Relaxed structures: amorphous Si54P27Ti19 oxide

A learned potential made each cell by melting and quenching, and DFT then relaxed it at 0 K.

A cell of the glass, with its volume free (O66P8Si17Ti6), relaxed in r2SCAN+rVV10:
97
Lattice="11.0889 0 0 0 11.0889 0 0 0 11.0889" pbc="T T T"
O 8.246 9.274 0.062
O 1.614 10.234 0.41
O 10.355 0.008 0.503
O 3.215 1.135 0.635
O 0.254 4.578 0.654
O 4.991 9.932 0.726
Si 3.232 2.693 0.996
O 9.478 6.425 1.036
Ti 6.72 8.834 0.973
P 0.395 10.47 1.322
Si 5.849 3.704 1.421
Ti 3.688 9.093 1.451
O 5.602 5.291 1.601
O 1.817 3.029 1.723
O 7.384 7.347 1.934
O 0.01 9.145 1.919
O 4.483 2.982 1.955
P 0.515 3.781 1.962
O 7.087 3.1 2.23
O 4.785 7.792 2.156
O 10.465 2.885 2.289
P 8.69 6.721 2.415
O 7.055 9.96 2.424
O 0.846 0.357 2.464
O 3.223 5.748 2.614
Si 4.789 6.246 2.613
O 2.928 9.889 2.916
O 9.101 0.562 3.03
O 9.497 7.879 3.046
O 0.776 4.799 3.074
O 1.186 7.327 3.085
O 8.567 5.506 3.219
Si 1.875 5.954 3.467
Si 7.696 10.968 3.454
Si 11.044 8.315 3.551
Si 1.74 10.653 3.689
Si 7.051 2.65 3.804
O 6.669 1.073 3.888
Ti 9.983 1.926 3.984
O 5.385 6.095 4.106
O 0.615 9.65 4.279
O 8.522 2.855 4.474
O 5.901 3.504 4.55
O 2.886 3.443 4.654
O 2.263 0.593 4.769
O 0.386 2.516 4.824
O 8.058 10.149 4.898
O 2.189 5.824 5.068
O 10.726 7.613 5.089
Si 5.613 4.939 5.206
O 9.948 0.627 5.527
P 2.81 4.524 5.717
Ti 1.868 2.062 5.789
P 8.953 10.726 6.02
O 4.252 4.946 6.138
O 6.805 5.235 6.204
Si 9.896 7.909 6.381
O 8.466 7.213 6.504
O 3.82 1.825 6.68
O 9.629 9.512 6.702
O 2.002 4 6.86
O 8.036 0.299 7.046
O 1.035 1.392 7.284
Si 7.643 6.062 7.265
O 10.76 7.368 7.683
O 5.906 1.144 7.889
P 4.518 1.816 7.978
O 8.693 5.048 7.966
O 6.624 6.801 8.281
Si 7.464 1.078 8.373
O 4.811 3.268 8.494
Si 0.128 1.591 8.59
O 7.934 2.607 8.59
O 10.492 3.064 8.571
O 4.129 7.79 8.791
O 10.143 0.416 8.862
Si 9.057 3.743 8.85
O 1.651 7.582 9.024
O 3.795 1.104 9.101
P 0.083 7.611 9.127
O 2.748 9.802 9.243
Si 5.482 6.976 9.405
P 2.932 8.353 9.582
O 7.71 0.167 9.664
O 4.827 5.543 9.718
O 10.591 8.858 9.695
O 1.159 1.5 9.885
O 10.831 6.34 9.918
Si 4.735 3.979 9.959
Ti 2.499 0.403 10.24
Ti 9.297 10.396 10.192
O 9.102 4.368 10.376
O 6.044 7.761 10.647
O 3.357 3.618 10.744
O 5.965 3.452 10.897
O 3.012 7.997 11.046
Si 10.102 5.413 11.073

A cell of the glass, with its volume free (O66P8Si17Ti6), relaxed in r2SCAN+rVV10:
97
Lattice="11.3169 0 0 0 11.3169 0 0 0 11.3169" pbc="T T T"
Si 6.416 9.497 0.006
O 0.458 7.007 0.208
O 10.883 0.637 0.338
P 6.596 4.614 0.437
O 7.178 6.067 0.375
O 4.127 0.639 0.652
O 2.869 5.441 0.72
O 9.256 7.621 0.937
O 9.94 2.791 1.095
O 7.6 3.739 1.128
Si 3.722 4.139 1.155
O 5.285 4.665 1.284
Si 10.69 7.016 1.42
P 10.175 1.322 1.545
O 6.447 9.132 1.568
O 10.421 5.456 1.769
O 9.029 0.598 2.077
Ti 9.225 4.169 2.149
O 0.051 1.498 2.587
O 3.313 3.48 2.571
O 11.233 7.892 2.668
O 7.983 5.386 3.046
Si 6.151 8.833 3.097
O 6.386 7.229 3.429
O 4.624 9.142 3.503
O 9.874 3.447 3.671
Si 11.121 2.445 3.91
O 7.278 9.68 3.905
O 1.159 3.278 4.12
Si 2.756 3.381 4.084
P 7.266 6.148 4.11
Ti 0.084 8.886 4.182
O 10.38 10.33 4.164
O 1.709 9.721 4.459
O 2.641 7.226 4.66
Ti 3.277 8.924 4.699
O 3.203 4.731 4.846
O 8.347 6.874 4.934
O 3.413 2.148 4.957
O 6.42 5.236 4.966
O 10.739 1.478 5.126
O 8.332 0.232 5.212
Si 9.974 0.087 5.317
P 7.36 10.327 5.335
O 10.568 8.013 5.555
Si 2.833 6.012 5.72
O 6.058 10.643 5.887
Si 9.02 7.867 6.022
O 8.269 9.294 6.101
O 6.208 7.692 6.418
O 3.89 8.784 6.429
P 3.352 2.213 6.565
Ti 5.959 4.281 6.595
O 1.56 5.848 6.672
O 4.133 6.328 6.691
O 10.372 10.841 6.782
O 4.377 3.303 6.932
O 3.964 0.827 7
P 4.874 7.709 6.999
O 2.001 2.441 7.076
O 7.109 3.011 7.054
O 8.962 7.139 7.469
O 11.205 4.18 7.759
O 9.908 1.831 7.86
Si 0.803 5.454 8.037
O 6.341 5.094 8.06
Si 10.042 0.23 8.2
Si 4.384 0.221 8.458
O 11.17 6.717 8.459
O 4.803 7.903 8.532
O 5.939 11.166 8.574
Si 10.367 3.144 8.667
P 9.837 7.446 8.739
Ti 7.314 3.554 8.848
O 3.503 10.219 8.831
O 8.602 11.117 8.796
O 9.042 3.955 9.141
O 10.029 8.849 9.064
O 0.012 0.111 9.195
O 1.777 5.346 9.331
Si 7.225 0.306 9.475
O 4.039 1.428 9.527
O 7.223 1.898 9.599
Si 3.96 8.857 9.591
O 9.094 6.6 9.842
O 11.287 2.658 9.924
O 2.764 7.937 10.151
Si 0.401 1.159 10.356
O 6.221 4.185 10.376
O 7.343 8.399 10.567
O 1.957 1.156 10.784
Ti 1.982 6.428 10.775
O 4.913 9.237 10.811
O 7.002 10.935 10.932
P 3.469 1.484 10.986
Si 8.222 7.19 11.097
O 3.522 3.026 11.299

A cell of the glass, with its volume free (O71P10Si17Ti6), relaxed in r2SCAN+rVV10:
104
Lattice="11.1681 0 0 0 11.1681 0 0 0 11.1681" pbc="T T T"
O 8.893 6.096 0.001
O 5.086 4.442 0.131
O 9.418 3.597 0.497
O 4.375 0.269 0.732
P 2.87 0.412 0.698
O 0.874 6.103 0.722
O 7.818 8.158 0.665
Si 5.963 0.981 1.223
P 8.753 7.017 1.216
P 2.848 8.695 1.246
O 2.291 10.144 1.171
O 2.163 1.409 1.471
O 4.33 8.734 1.608
O 10.053 7.626 1.704
O 7.563 1.569 1.818
O 0.384 3.276 1.81
P 10.06 3.813 1.823
O 2.846 3.891 1.814
O 6.37 10.593 1.762
O 5.239 2.303 1.865
Ti 4.748 4.05 1.98
O 1.991 7.922 2.198
O 5.424 5.836 2.32
O 10.133 5.206 2.38
O 7.94 6.443 2.369
Ti 0.454 6.61 2.389
Si 5.456 9.533 2.569
P 1.642 3.737 2.691
O 9.329 2.953 2.918
Si 6.485 6.655 3.15
P 8.023 2.052 3.151
O 6.246 8.272 3.224
O 1.312 5.103 3.289
O 4.643 10.45 3.575
O 1.76 2.679 3.778
O 4.655 3.989 3.832
O 8.628 0.848 3.908
O 7.076 2.801 4.017
O 0.238 7.387 4.182
O 6.813 6.077 4.638
O 11.044 1.101 4.83
O 4.534 1.402 4.842
O 2.356 0.227 4.863
Si 1.437 1.535 4.922
Si 3.96 10.942 4.965
Ti 5.268 2.996 5.138
Si 9.524 0.857 5.277
O 3.594 9.254 5.369
P 0.297 7.453 5.684
O 9.263 10.523 5.792
O 9.029 5.22 5.913
Si 7.421 5.381 5.949
O 10.088 8.063 6.152
O 8.921 1.948 6.301
O 1.619 2.354 6.274
O 0.255 6.031 6.29
O 1.421 8.2 6.31
O 4.148 3.768 6.365
O 6.824 3.945 6.365
O 4.898 10.829 6.442
O 3.612 6.394 6.564
Ti 3.416 8.202 6.741
Si 9.394 9.348 6.838
Si 10.199 5.228 7.033
O 7.114 6.448 7.181
O 5.828 1.857 7.258
O 10.82 3.755 7.295
Si 3.634 4.947 7.294
O 7.897 8.852 7.291
O 5.44 8.291 7.428
Si 1.166 3.237 7.524
P 4.958 0.648 7.58
Ti 7.73 2.524 7.563
O 2.113 4.522 7.73
P 6.798 7.822 7.754
O 3.491 1.002 7.917
O 10.318 9.921 8.041
O 9.669 5.869 8.419
O 2.908 8.792 8.431
O 7.871 1.003 8.588
O 4.514 4.998 8.683
O 1.347 2.234 8.8
O 5.515 11.091 8.812
O 8.366 3.626 8.862
Si 2.758 1.625 9.265
O 7.079 7.679 9.287
O 1.272 6.824 9.363
Si 1.936 8.274 9.572
P 10.467 9.86 9.612
Si 6.884 0.347 9.659
O 3.817 2.679 9.823
Ti 9.42 4.729 9.909
O 9.529 8.613 9.917
O 0.727 9.329 9.856
O 0.055 4.523 9.986
Si 4.084 4.278 10.086
O 7.378 10.102 10.196
O 2.51 0.41 10.321
Si 7.943 8.649 10.295
O 10.154 11.084 10.318
Si 1.225 5.56 10.4
O 2.644 4.882 10.479
O 6.447 1.281 10.852
O 2.808 8.152 10.972

A cell of the glass, with its volume free (O66P8Si17Ti6), relaxed in r2SCAN+rVV10:
97
Lattice="10.9547 0 0 0 10.9547 0 0 0 10.9547" pbc="T T T"
O 0.717 5.328 0.331
Si 6.546 9.188 0.548
O 6.847 10.804 0.728
O 3.094 7.467 0.832
O 10.173 7.608 0.797
P 3.538 1.574 0.875
O 7.87 2.963 0.9
O 9.644 10.184 1.046
O 5.046 1.848 1.059
O 9.237 5.321 1.177
O 5.058 9.073 1.199
Si 10.648 6.137 1.255
O 7.706 8.434 1.361
Si 9.307 8.718 1.571
Ti 6.741 1.244 1.804
P 3.96 8.134 1.783
Si 8.633 4.066 1.909
O 2.759 1.413 2.129
O 0.87 9.322 2.155
O 9.889 3.196 2.498
O 0.324 6.219 2.737
O 4.842 7.2 2.691
O 8.479 1.199 2.812
O 3.261 9.016 2.897
O 7.578 4.534 3.025
O 9.399 8.598 3.202
O 5.892 0.777 3.302
P 1.704 9.207 3.35
P 9.648 1.973 3.457
O 0 1.267 3.635
O 3.033 5.619 3.69
O 1.865 3.347 3.788
Si 4.389 6.491 4.068
Ti 1.983 1.383 4.217
O 7.646 7.069 4.191
O 1.874 10.491 4.201
Si 7.988 5.452 4.331
O 1.358 8.059 4.322
O 5.481 5.376 4.399
O 9.594 5.409 4.456
Ti 0.134 6.529 4.489
P 8.643 8.25 4.511
O 3.872 1.312 4.628
P 2.399 4.501 4.596
P 5.375 1.224 4.726
O 9.131 2.573 4.772
O 5.975 2.611 5.021
O 7.805 9.396 4.986
O 1.278 5.263 5.345
O 4.269 7.491 5.335
O 9.766 7.758 5.41
O 3.498 4 5.53
O 5.899 0.198 5.689
O 7.375 4.771 5.667
Ti 5.349 4.358 5.92
O 1.688 1.717 6.003
Ti 8.167 3.098 6.285
Ti 7.694 10.707 6.505
O 8.012 1.469 6.925
O 9.423 10.169 6.895
Si 4.434 7.211 6.952
O 4.75 5.618 7.091
O 9.367 3.909 7.327
O 6.33 3.467 7.427
Si 1.764 1.916 7.604
O 3.023 7.684 7.595
O 5.758 7.886 7.595
O 0.399 8.522 7.649
Si 9.829 9.051 7.979
O 6.941 10.123 7.995
O 8.494 8.046 8.149
O 0.289 2.302 8.161
O 2.844 3.019 8.156
O 2.228 0.599 8.401
Si 10.446 3.664 8.496
Si 1.768 8.197 8.492
Si 6.954 8.561 8.451
O 0.543 4.85 8.664
P 6.427 3.786 8.945
O 7.2 2.492 9.437
O 7.039 5.043 9.359
O 5.021 3.519 9.535
O 1.279 7.116 9.546
O 2.319 9.341 9.482
O 9.949 9.713 9.458
Si 3.422 3.571 9.557
O 2.898 5.055 9.806
Si 1.376 5.582 9.848
O 9.646 3.55 9.91
Si 2.136 10.868 9.858
O 6.54 8.605 10.015
O 9.159 1.081 10.405
Si 8.52 2.52 10.363
O 0.757 0.319 10.608
Si 10.167 10.792 10.611
O 3.377 0.329 10.875
O 2.979 2.725 10.908

A cell of the glass, with its volume free (O66P8Si17Ti6), relaxed in r2SCAN+rVV10:
97
Lattice="10.8644 0 0 0 10.8644 0 0 0 10.8644" pbc="T T T"
O 10.582 5.233 0.052
O 4.458 5.309 0.166
Ti 6.346 1.124 0.467
Si 7.195 7.366 0.505
P 9.918 6.48 0.603
O 1.868 3.42 0.714
O 8.376 6.248 0.776
Si 4.314 6.755 0.921
O 7.803 8.794 0.972
O 2.698 9.714 1.11
O 7.975 0.432 1.257
O 6.117 2.728 1.274
O 5.838 7.12 1.341
O 10.394 2.383 1.39
O 5.865 10.308 1.416
O 2.325 1.23 1.862
O 10.465 6.909 1.923
P 7.332 10.026 1.872
P 2.333 2.774 1.982
O 3.384 6.717 2.205
O 3.736 3.277 2.417
Si 2.389 10.557 2.45
Si 5.361 2.933 2.688
Si 10.553 2.946 2.904
O 9.928 4.417 3.052
O 1.355 3.049 3.155
O 1.081 9.957 3.197
O 7.6 9.747 3.305
O 5.364 1.506 3.414
O 6.128 4.086 3.516
O 1.401 5.712 3.611
O 3.536 10.555 3.561
Si 2.791 6.549 3.704
Ti 10.556 6.052 3.793
O 10.012 1.785 3.867
O 10.646 7.817 4.319
O 2.415 7.994 4.331
Si 4.627 0.485 4.435
Si 1.013 8.863 4.435
O 3.802 5.585 4.506
O 7.509 6.059 4.828
O 7.513 1.096 4.873
Si 6.975 4.444 4.875
O 8.244 3.521 5.133
O 5.551 10.229 5.123
Ti 9.063 1.866 5.377
Ti 7.316 10.305 5.48
O 3.986 1.447 5.555
O 10.321 5.355 5.626
O 7.676 8.38 5.704
P 6.976 7.076 5.915
O 0.873 9.618 5.86
O 5.467 7.091 5.951
O 6.002 4.482 6.137
O 9.4 10.805 6.119
Ti 4.35 5.412 6.206
O 10.52 2.858 6.281
P 10.547 4.307 6.687
O 3.762 3.757 6.847
Si 3.598 2.169 6.924
O 2.942 6.401 6.985
Si 10.597 10.068 6.953
O 2.039 1.958 7.19
O 7 0.007 7.334
O 1.071 4.544 7.307
O 7.412 6.567 7.341
O 8.17 2.187 7.81
O 9.49 4.497 7.821
O 10.28 8.765 7.913
O 0.444 0.196 7.997
Si 1.914 5.752 7.996
O 4.297 1.176 8.129
P 7.779 0.712 8.447
Si 1.208 1.488 8.461
O 5.032 5.726 8.597
O 0.795 6.703 8.598
Si 8.467 3.553 8.71
Si 6.671 6.011 8.674
O 8.933 0.014 9.008
O 7.246 4.561 9
Si 0.17 8.067 9.146
O 0.409 2.648 9.2
O 2.722 5.132 9.285
O 3.731 9.968 9.443
P 3.773 0.667 9.485
O 4.541 3.359 9.494
O 2.3 1.076 9.644
O 6.789 1.168 9.558
P 4.193 4.758 9.597
O 6.872 7.162 9.795
O 1.367 8.902 9.851
O 8.985 3.179 10.175
O 10.017 7.595 10.373
Si 2.823 9.074 10.511
O 4.495 1.038 10.738
O 3.663 7.706 10.654
Ti 10.711 3.339 10.783

A cell of the glass, with its volume free (O66P8Si17Ti6), relaxed in r2SCAN+rVV10:
97
Lattice="11.1952 0 0 0 11.1952 0 0 0 11.1952" pbc="T T T"
Si 6.793 2.162 0.055
O 7.991 3.19 0.479
O 2.41 3.302 0.57
O 3.397 8.479 0.821
O 1.11 10.674 1.197
O 4.063 0.125 1.437
O 6.397 1.308 1.389
Si 11.034 9.673 1.406
Ti 2.8 10.06 1.569
Si 8.209 3.741 2.004
O 9.604 10.113 2.042
Si 2.629 3.092 2.14
Si 5.018 1.186 2.197
O 8.921 5.207 2.158
O 0.464 8.44 2.279
O 4.09 2.488 2.462
O 8.263 7.812 2.48
O 1.392 2.107 2.561
O 6.685 3.945 2.599
O 9.032 2.63 2.841
O 2.445 4.442 2.969
Si 8.542 9.31 2.979
O 7.079 10.09 3.09
Si 8.638 6.419 3.221
O 2.476 7.016 3.176
O 2.611 9.595 3.286
O 4.744 5.591 3.487
Si 1.585 8.325 3.471
O 5.462 0.662 3.685
Si 3.149 5.677 3.723
O 10.968 0.682 3.849
Si 6.168 4.899 3.797
P 0.778 1.798 3.963
O 7.301 6.009 4.077
O 9.867 6.755 4.221
P 6.691 11.082 4.234
O 7.866 0.787 4.481
Ti 9.405 1.991 4.521
O 9.085 9.292 4.491
O 11.194 2.963 4.558
O 2.076 1.49 4.765
O 0.86 8.365 4.896
O 5.984 3.961 5.133
O 8.408 3.364 5.332
O 2.827 5.641 5.314
Ti 10.285 8.191 5.306
O 6.196 10.34 5.463
Si 2.771 1.655 6.242
P 7.11 3.477 6.152
O 4.1 0.798 6.279
O 9.832 1.232 6.287
O 3.054 3.217 6.58
O 10.319 9.972 6.687
O 6.657 2.343 6.944
Ti 3.207 4.965 6.894
O 10.119 7.233 6.863
Ti 4.979 10.523 6.947
O 7.379 4.786 7.007
P 9.799 0.067 7.244
O 3.024 9.783 7.193
O 1.647 1.151 7.272
O 4.838 5.634 7.274
O 5.283 8.666 7.546
O 8.376 11.164 7.828
Si 6.308 5.522 7.959
O 0.995 8.471 7.967
O 1.943 5.74 8.061
O 6.968 7.001 8.22
Si 10.723 7.772 8.219
O 5.877 11.164 8.285
P 2.251 9.279 8.371
O 10.677 0.503 8.513
Si 1.074 0.722 8.69
P 6.117 8.214 8.72
O 9.676 8.697 8.981
O 11.03 6.448 9.188
O 7.035 9.309 9.194
O 1.732 10.504 9.201
Si 7.406 10.996 9.164
O 6.054 4.738 9.328
O 3.043 8.429 9.315
P 1.189 5.758 9.395
O 3.479 3.765 9.465
O 1.527 1.799 9.798
O 0.902 4.287 9.791
O 5.345 7.688 9.924
O 7.129 1.188 10.03
Si 2.115 3.231 10.206
Si 4.838 4.309 10.301
O 8.674 10.52 10.304
P 9.231 9.076 10.446
O 1.952 6.424 10.504
Ti 3.69 7.298 10.73
O 5.406 3.007 11.044
O 8.433 8.049 11.096
O 10.679 9.239 11.074
O 4.357 5.585 11.174
